Relaxed structures from a DFT study of gaseous GaH2(OH2); name: aquadihydridogallium

They can include metastable forms and fragments. An ion may have rearranged or come apart. Learned potentials proposed many of the starting structures.

The neutral form of GaH2(OH2) (1 Ga, 4 H and 1 O atoms, doublet), relaxed in ωB97X-D3(BJ):
6
pbc="F F F"
Ga 0.518 -0.483 -1.087
H -0.29 -1.782 -0.631
H -0.279 0.739 -1.736
O 0.355 0.434 0.988
H -0.148 1.253 0.917
H -0.156 -0.16 1.549

The cation of GaH2(OH2) (1 Ga, 4 H and 1 O atoms, charge +1, singlet), relaxed in ωB97X-D3(BJ):
6
pbc="F F F"
Ga -0.257 -1.048 -0.018
H -0.102 -1.403 -1.495
H -0.578 -1.338 1.446
O 0.223 0.902 0.016
H 0.477 1.428 -0.756
H 0.236 1.459 0.807

The anion of GaH2(OH2) (1 Ga, 4 H and 1 O atoms, charge -1, singlet), relaxed in ωB97X-D3(BJ):
6
pbc="F F F"
Ga 0.769 -0.762 -1.722
H 0.415 -1.442 -0.177
H 0.286 0.819 -1.23
O -0.663 0.618 1.397
H -0.443 1.048 0.554
H -0.364 -0.281 1.179
